Relaxed structures from a DFT study of the As vacancy at the Ga core of the 90° Shockley partial in GaAs (F-43m)

They can include metastable forms and reference structures, such as a clean host or a free molecule. Learned potentials proposed many of the starting structures, and made any amorphous part.

The defect in the dipole's cell (As287Ga288, charge -3), relaxed in r2SCAN:
575
Lattice="19.6274 -19.6999 0.0151 21.968 19.6999 -0.0305 0 0 16.0337" pbc="T T T"
As 20.459 -16.827 0.049
Ga 22.746 -15.998 0.045
As 15.685 -13.542 0.034
As 22.634 -13.537 0.024
Ga 18.004 -12.717 0.031
Ga 24.909 -12.66 0.018
As 10.982 -10.255 0.04
As 17.97 -10.256 0.021
As 24.88 -10.219 0.002
Ga 13.319 -9.425 0.011
Ga 20.288 -9.436 0.013
As 20.32 -6.976 0.005
Ga 29.513 -6.188 -0.003
Ga 15.697 -6.14 0.006
Ga 8.649 -6.026 0.045
As 36.239 -3.783 -0.005
As 38.262 -0.435 0.004
As 35.456 2.817 0.028
As 7.625 2.914 0.024
Ga 30.598 3.604 0.047
Ga 37.768 3.697 0.02
Ga 9.859 3.797 0.037
As 16.668 6.146 -0.009
As 30.601 6.096 0.02
As 23.574 6.165 -0.008
Ga 18.965 6.973 -0.01
Ga 25.911 6.982 -0.002
Ga 32.94 6.955 0.012
As 19.009 9.427 -0.001
As 25.958 9.448 0.004
Ga 14.434 10.217 0.009
Ga 21.313 10.257 -0.001
Ga 28.289 10.288 0.018
As 14.412 12.652 0.04
As 21.292 12.712 0.007
As 28.294 12.761 0.016
Ga 16.696 13.479 -0.008
Ga 23.599 13.542 0.008
As 23.51 15.997 0.014
Ga 18.866 16.8 0.005
As 8.646 -3.557 0.06
Ga 3.853 -2.863 0.053
Ga 11.014 -2.526 0.118
As 3.549 -0.408 0.12
Ga 1.21 0.419 0.081
Ga 13.518 0.53 0.107
Ga 31.888 -3.01 0.155
Ga 8.498 0.539 0.215
As 32.451 -0.622 0.627
Ga 11.058 -0.046 0.728
As 34.7 -0.606 1.79
As 28.752 -0.466 1.89
As 14.998 -0.393 1.927
Ga 24.296 0.423 1.918
As 10.906 2.764 1.944
As 16.993 -16.827 2.048
Ga 19.295 -15.995 2.047
As 19.174 -13.54 2.033
As 26.046 -13.481 2.006
Ga 14.472 -12.759 2.037
Ga 21.479 -12.718 2.025
As 14.466 -10.277 2.028
As 21.44 -10.261 2.014
As 28.305 -10.243 1.985
Ga 30.617 -9.499 1.99
Ga 9.816 -9.389 2.046
Ga 16.797 -9.441 2.027
Ga 23.739 -9.424 2.01
As 30.607 -7.075 1.989
As 16.837 -6.973 2.023
As 23.765 -6.973 1.999
As 9.841 -6.903 2.04
Ga 19.17 -6.155 2.01
Ga 26.072 -6.165 1.989
Ga 12.213 -6.129 2.008
As 12.296 -3.701 1.952
As 19.29 -3.695 2.006
As 26.16 -3.711 1.975
Ga 35.11 -3.021 2.013
Ga 21.623 -2.86 1.986
Ga 28.469 -2.923 1.977
Ga 14.651 -2.839 1.996
As 21.935 -0.41 1.968
Ga 17.33 0.397 1.969
Ga 39.299 0.418 2.026
As 4.256 2.871 2.032
As 17.658 2.851 1.98
As 24.618 2.87 1.972
Ga 34.155 3.557 2.019
Ga 19.97 3.689 1.984
Ga 27.003 3.657 1.981
Ga 6.498 3.78 1.996
Ga 13.086 3.763 1.962
As 20.103 6.148 1.993
As 27.082 6.132 1.994
As 34.099 6.063 2.011
As 13.244 6.198 1.991
Ga 29.434 6.94 2.03
Ga 8.707 7.027 1.952
Ga 15.541 6.966 1.995
Ga 22.418 6.982 1.996
As 15.572 9.407 2.009
As 22.469 9.441 2.005
As 29.462 9.428 2.018
Ga 17.86 10.242 2.005
Ga 24.789 10.273 2.008
As 17.83 12.692 2.014
As 24.78 12.735 2.014
Ga 20.119 13.524 2.009
Ga 27.103 13.584 2.018
As 20.016 15.977 2.013
Ga 22.301 16.814 2.01
As 22 19.273 2.017
Ga 32.897 -6.301 2.087
As 5.071 -3.654 2.06
Ga 7.401 -2.756 2.069
Ga 4.756 0.428 2.09
As 31.699 2.761 2.101
As 32.86 -3.879 2.181
As 7.148 -0.293 2.168
Ga 31.025 0.369 2.327
As 11.588 -0.382 3.441
Ga 11.213 -2.756 3.944
Ga 13.884 0.379 3.939
Ga 27.649 0.38 3.89
As 14.235 2.853 3.931
Ga 9.869 3.827 3.875
Ga 22.735 -16.003 4.044
As 15.675 -13.559 4.039
As 22.62 -13.548 4.031
Ga 17.995 -12.731 4.034
Ga 24.906 -12.71 4.021
As 10.982 -10.275 4.043
As 17.969 -10.27 4.025
As 24.86 -10.265 4.013
Ga 27.157 -9.471 3.996
Ga 13.316 -9.431 4.045
Ga 20.285 -9.445 4.017
As 13.346 -6.96 4.037
As 20.322 -6.987 4.008
As 27.153 -7.039 3.994
Ga 29.465 -6.327 3.992
Ga 22.632 -6.151 4
Ga 15.683 -6.121 4.03
Ga 8.681 -6.005 4.047
As 29.454 -3.916 3.968
As 15.781 -3.652 4.033
As 22.745 -3.696 3.986
Ga 3.806 -2.873 4.04
Ga 18.145 -2.857 4.012
Ga 25.06 -2.874 3.975
As 3.486 -0.415 4.028
As 18.427 -0.406 4.009
As 25.331 -0.422 3.952
As 38.086 -0.435 3.965
Ga 1.153 0.41 4.034
Ga 20.794 0.416 3.984
Ga 35.686 0.391 3.984
As 28.14 2.815 4.006
As 35.411 2.843 4.018
As 21.118 2.866 3.981
As 7.578 3.02 4.017
Ga 16.529 3.67 3.98
Ga 23.461 3.693 3.98
Ga 37.749 3.68 4.01
As 16.659 6.13 3.997
As 23.581 6.156 3.993
As 9.83 6.254 3.958
Ga 32.939 6.932 4.024
Ga 12.124 7.016 3.985
Ga 18.958 6.962 3.998
Ga 25.919 6.977 3.997
As 12.128 9.443 3.995
As 19 9.418 4.008
As 25.968 9.448 4.006
Ga 14.436 10.197 4.02
Ga 21.302 10.251 4.008
Ga 28.302 10.293 4.018
As 21.274 12.707 4.015
As 28.314 12.775 4.016
Ga 16.681 13.503 4.024
Ga 23.579 13.533 4.012
As 23.473 15.988 4.016
Ga 18.844 16.813 4.009
As 20.445 -16.833 4.051
As 36.216 -3.748 4.058
As 8.716 -3.507 4.052
Ga 30.566 3.608 4.1
As 30.588 6.094 4.059
As 14.42 12.622 4.057
Ga 31.676 -3.045 4.172
Ga 8.036 0.616 4.299
As 31.143 -0.641 4.59
Ga 10.283 0.584 5.26
As 28.865 -0.635 5.744
As 10.917 2.914 5.882
Ga 13.201 3.706 5.947
Ga 19.264 -16.012 6.048
As 19.157 -13.553 6.042
As 26.034 -13.498 6.04
Ga 21.463 -12.731 6.033
As 14.494 -10.27 6.041
As 21.425 -10.273 6.025
As 28.3 -10.253 6.005
Ga 30.606 -9.483 6.014
Ga 9.821 -9.408 6.049
Ga 16.817 -9.438 6.031
Ga 23.723 -9.438 6.013
As 30.595 -7.059 6.02
As 16.857 -6.977 6.018
As 23.744 -6.99 6.007
As 9.831 -6.917 6.048
Ga 19.185 -6.156 6.013
Ga 26.05 -6.2 6
Ga 12.179 -6.072 6.033
As 26.108 -3.754 5.987
As 5.012 -3.707 6.037
As 19.311 -3.699 5.999
As 12.228 -3.588 6.036
Ga 28.411 -3.034 5.956
Ga 21.64 -2.863 5.995
Ga 7.321 -2.822 6.023
As 21.94 -0.414 5.977
As 34.726 -0.448 6.032
Ga 17.254 0.413 6.02
Ga 24.271 0.429 5.972
Ga 39.229 0.401 6.003
As 4.231 2.871 6.04
As 17.661 2.858 5.988
As 24.602 2.875 5.991
Ga 19.982 3.682 5.987
Ga 26.971 3.683 5.988
Ga 6.491 3.76 6.031
As 20.106 6.144 5.998
As 27.071 6.148 6.008
As 34.151 6.135 6.03
As 13.245 6.16 5.976
Ga 8.698 7.012 5.972
Ga 15.54 6.961 6.002
Ga 22.422 6.97 5.998
Ga 29.421 6.96 6.046
As 15.568 9.404 6.026
As 22.464 9.429 6.008
As 29.456 9.438 6.03
Ga 17.857 10.242 6.012
Ga 24.782 10.25 6.01
As 17.825 12.692 6.026
As 24.756 12.709 6.013
Ga 20.11 13.536 6.016
Ga 27.073 13.539 6.012
As 20.004 15.991 6.02
Ga 22.29 16.822 6.016
As 21.975 19.28 6.001
As 16.954 -16.838 6.053
Ga 14.51 -12.734 6.053
Ga 32.891 -6.28 6.064
As 32.839 -3.862 6.122
Ga 35.043 -2.901 6.05
Ga 14.624 -2.793 6.05
As 6.75 -0.413 6.113
As 14.848 -0.334 6.098
Ga 4.479 0.406 6.082
As 31.884 2.835 6.104
Ga 34.228 3.666 6.062
Ga 32.391 0.424 6.354
As 10.204 -0.403 7.591
Ga 10.822 -2.786 7.938
As 25.47 -0.42 7.919
Ga 27.879 0.396 7.867
Ga 9.868 3.755 7.914
Ga 22.711 -16.004 8.046
As 22.613 -13.547 8.04
Ga 24.889 -12.679 8.024
As 17.97 -10.265 8.04
As 24.859 -10.241 8.02
Ga 13.317 -9.434 8.039
Ga 20.286 -9.441 8.032
Ga 27.162 -9.449 8.005
As 13.358 -6.961 8.014
As 20.322 -6.981 8.023
As 27.166 -7.015 8.009
Ga 29.466 -6.244 8.018
Ga 15.702 -6.147 8.021
Ga 22.634 -6.148 8.015
As 29.482 -3.819 7.995
As 15.826 -3.689 8.004
As 22.754 -3.688 8.004
Ga 18.18 -2.87 8.005
Ga 25.074 -2.862 7.995
As 18.497 -0.422 7.966
As 38.186 -0.43 8.043
Ga 20.822 0.419 7.972
As 28.176 2.843 7.969
As 7.621 2.88 8.013
As 21.12 2.869 7.995
As 14.342 3.009 7.987
Ga 23.458 3.7 7.996
Ga 37.741 3.676 8.045
Ga 16.625 3.754 7.998
As 30.599 6.093 8.046
As 9.838 6.196 7.961
As 16.7 6.19 8.008
As 23.574 6.157 8.007
Ga 32.944 6.936 8.042
Ga 12.133 6.984 7.978
Ga 18.993 6.997 8.005
Ga 25.909 6.967 8.016
As 12.13 9.415 7.992
As 19.017 9.444 8.015
As 25.947 9.43 8.02
Ga 14.425 10.224 8.028
Ga 21.317 10.266 8.012
Ga 28.276 10.253 8.036
As 21.282 12.719 8.017
As 28.252 12.717 8.027
Ga 16.668 13.522 8.023
Ga 23.586 13.538 8.018
As 23.483 15.991 8.018
Ga 18.833 16.815 8.027
As 20.426 -16.837 8.055
As 15.681 -13.56 8.061
Ga 17.997 -12.729 8.052
As 10.983 -10.269 8.059
Ga 8.604 -6.126 8.053
As 8.511 -3.669 8.052
As 36.195 -3.735 8.05
Ga 31.747 -2.999 8.123
Ga 3.821 -2.878 8.053
As 3.448 -0.429 8.112
Ga 35.816 0.325 8.113
Ga 1.117 0.403 8.066
Ga 7.925 0.401 8.066
As 35.432 2.801 8.051
Ga 30.592 3.602 8.081
As 14.395 12.66 8.066
Ga 13.901 0.621 8.217
As 32.221 -0.684 8.447
Ga 11.665 0.599 9.24
As 12.243 -3.583 9.901
Ga 24.304 0.421 9.936
As 10.953 2.911 9.917
As 26.039 -13.495 10.011
Ga 21.474 -12.724 10.046
As 21.437 -10.266 10.035
As 28.307 -10.257 10.001
Ga 30.618 -9.494 10.007
Ga 16.8 -9.443 10.043
Ga 23.733 -9.429 10.028
As 30.611 -7.071 10.007
As 16.841 -6.974 10.038
As 23.758 -6.978 10.02
Ga 19.174 -6.154 10.026
Ga 26.062 -6.17 10.011
Ga 12.188 -6.066 9.984
As 19.301 -3.693 10.02
As 26.147 -3.717 10.005
Ga 21.633 -2.855 10.006
Ga 28.453 -2.931 9.998
Ga 14.684 -2.822 9.992
As 28.734 -0.477 9.952
As 15.211 -0.406 10.012
As 21.941 -0.406 9.981
Ga 17.494 0.408 10.011
Ga 39.323 0.404 10.045
As 4.231 2.866 10.032
As 17.7 2.869 10.003
As 24.621 2.87 9.993
Ga 20.003 3.7 10.006
Ga 27.006 3.657 10.002
Ga 6.475 3.765 9.98
Ga 13.196 3.813 9.974
As 34.104 6.047 10.042
As 27.084 6.132 10.015
As 13.261 6.235 10.005
As 20.118 6.157 10.009
Ga 8.702 7.009 9.958
Ga 15.565 6.99 10.013
Ga 22.429 6.986 10.013
As 15.576 9.427 10.028
As 22.47 9.445 10.019
As 29.464 9.424 10.042
Ga 17.865 10.258 10.019
Ga 24.788 10.269 10.024
As 17.83 12.705 10.022
As 24.767 12.73 10.027
Ga 20.12 13.534 10.024
Ga 27.088 13.563 10.036
As 20.019 15.982 10.021
Ga 22.303 16.815 10.026
As 16.986 -16.839 10.07
Ga 19.284 -16.005 10.067
As 19.173 -13.547 10.054
Ga 14.47 -12.763 10.062
As 14.468 -10.277 10.051
Ga 9.821 -9.397 10.065
As 9.835 -6.905 10.054
Ga 32.887 -6.229 10.1
As 32.858 -3.805 10.148
As 5.035 -3.677 10.069
Ga 7.359 -2.815 10.101
Ga 35.098 -2.835 10.064
As 34.652 -0.448 10.1
Ga 4.639 0.415 10.09
As 31.719 2.73 10.113
Ga 34.179 3.528 10.068
Ga 29.439 6.933 10.058
As 22.026 19.274 10.055
As 7.007 -0.359 10.186
Ga 31.048 0.325 10.281
As 11.842 -0.427 11.547
Ga 27.628 0.39 11.919
Ga 35.967 0.377 11.933
As 22.626 -13.551 12.05
Ga 24.91 -12.711 12.035
As 17.976 -10.261 12.044
As 24.865 -10.265 12.026
Ga 27.163 -9.468 12.009
Ga 13.307 -9.391 12.044
Ga 20.29 -9.439 12.036
As 20.323 -6.982 12.028
As 27.16 -7.035 12.011
As 13.325 -6.901 12.03
Ga 29.47 -6.313 12.006
Ga 15.68 -6.119 12.038
Ga 22.632 -6.147 12.021
As 29.471 -3.903 11.987
As 15.785 -3.654 12.037
As 22.746 -3.693 12.012
As 36.246 -3.742 12.036
Ga 18.155 -2.854 12.021
Ga 25.061 -2.872 12.005
Ga 11.197 -2.798 11.986
As 25.318 -0.42 11.986
Ga 14.103 0.401 12.014
Ga 20.84 0.421 12.02
As 28.144 2.818 12.027
As 14.272 2.875 11.961
As 21.13 2.874 12.011
As 7.538 3.04 12.026
Ga 16.566 3.687 12.003
Ga 23.469 3.702 12.002
Ga 37.763 3.694 12.037
Ga 9.836 3.823 11.96
As 16.673 6.143 12.014
As 9.847 6.249 11.965
As 23.587 6.165 12.013
Ga 32.944 6.937 12.041
Ga 12.143 7.025 12.011
Ga 18.972 6.97 12.013
Ga 25.923 6.987 12.015
As 19.009 9.424 12.018
As 12.131 9.452 12.014
As 25.971 9.458 12.024
Ga 14.437 10.222 12.036
Ga 21.31 10.259 12.024
Ga 28.306 10.303 12.038
As 21.285 12.714 12.028
As 28.317 12.788 12.036
Ga 16.692 13.517 12.033
Ga 23.59 13.542 12.033
As 23.491 15.997 12.033
Ga 18.882 16.813 12.037
As 20.456 -16.834 12.072
Ga 22.746 -16.007 12.071
As 15.693 -13.547 12.059
Ga 18.007 -12.72 12.054
As 10.982 -10.265 12.065
Ga 8.688 -6.003 12.068
As 8.709 -3.495 12.077
Ga 3.828 -2.866 12.077
As 3.561 -0.404 12.122
As 18.496 -0.408 12.066
As 38.293 -0.433 12.076
Ga 1.211 0.413 12.08
As 35.462 2.825 12.064
Ga 30.588 3.574 12.11
As 30.6 6.076 12.083
As 14.422 12.651 12.06
Ga 31.7 -3.03 12.166
Ga 7.943 0.629 12.245
As 31.22 -0.629 12.646
Ga 10.286 0.866 12.774
As 28.898 -0.602 13.751
As 21.436 -10.264 14.042
As 14.489 -10.248 14.041
As 28.314 -10.243 14.014
Ga 30.617 -9.465 14.035
Ga 16.815 -9.429 14.045
Ga 23.734 -9.431 14.029
As 16.85 -6.969 14.033
As 23.757 -6.981 14.024
As 30.613 -7.037 14.033
Ga 19.179 -6.153 14.03
Ga 26.064 -6.186 14.015
As 19.302 -3.698 14.02
As 26.138 -3.741 14.01
Ga 28.444 -2.996 13.968
Ga 21.632 -2.862 14.017
Ga 35.109 -2.916 14.031
Ga 14.63 -2.796 14.05
As 34.892 -0.453 13.955
As 21.942 -0.413 14.022
Ga 24.261 0.438 14.001
As 10.903 2.909 13.976
As 17.657 2.858 14.02
As 24.605 2.883 14.013
Ga 13.201 3.7 13.978
Ga 19.978 3.688 14.013
Ga 26.973 3.696 14.002
As 20.107 6.149 14.019
As 34.157 6.147 14.048
As 13.243 6.156 13.998
As 27.074 6.161 14.026
Ga 8.713 7.019 13.994
Ga 15.539 6.958 14.02
Ga 22.424 6.98 14.017
As 15.569 9.404 14.036
As 22.472 9.44 14.026
As 29.463 9.451 14.047
Ga 17.864 10.231 14.024
Ga 24.792 10.269 14.03
As 17.843 12.677 14.025
As 24.78 12.732 14.034
Ga 20.129 13.526 14.038
Ga 27.103 13.577 14.043
As 20.038 15.977 14.04
Ga 22.323 16.819 14.047
As 16.99 -16.829 14.079
Ga 19.292 -15.999 14.076
As 19.174 -13.541 14.061
As 26.047 -13.474 14.056
Ga 14.513 -12.715 14.056
Ga 21.479 -12.722 14.055
Ga 9.823 -9.38 14.067
As 9.843 -6.884 14.074
Ga 32.911 -6.262 14.08
Ga 12.184 -6.016 14.056
As 32.885 -3.832 14.126
As 5.066 -3.662 14.069
As 12.23 -3.529 14.107
Ga 7.391 -2.767 14.103
Ga 17.288 0.411 14.063
Ga 39.391 0.425 14.054
As 31.928 2.805 14.133
As 4.262 2.872 14.067
Ga 34.263 3.68 14.06
Ga 6.504 3.791 14.084
Ga 29.426 6.967 14.056
As 22.09 19.283 14.068
As 14.902 -0.345 14.17
Ga 4.681 0.418 14.162
As 7.043 -0.325 14.298
Ga 32.626 0.416 14.354
As 25.463 -0.416 15.935
Ga 27.864 0.409 15.857
Ga 27.186 -9.421 16.018
As 13.357 -6.96 16.027
As 27.205 -6.976 16.021
Ga 22.636 -6.148 16.029
As 15.811 -3.686 16.028
As 22.753 -3.689 16.021
As 29.569 -3.734 16.014
Ga 18.161 -2.875 16.025
Ga 25.074 -2.859 16.005
As 18.479 -0.427 16.021
Ga 20.803 0.42 16.008
Ga 35.947 0.372 15.959
As 14.239 2.914 16.023
As 21.114 2.87 16.017
As 28.179 2.85 15.979
Ga 16.536 3.694 16.019
Ga 23.453 3.707 16.014
As 9.852 6.228 15.983
Ga 12.145 6.993 16.007
As 12.139 9.422 16.008
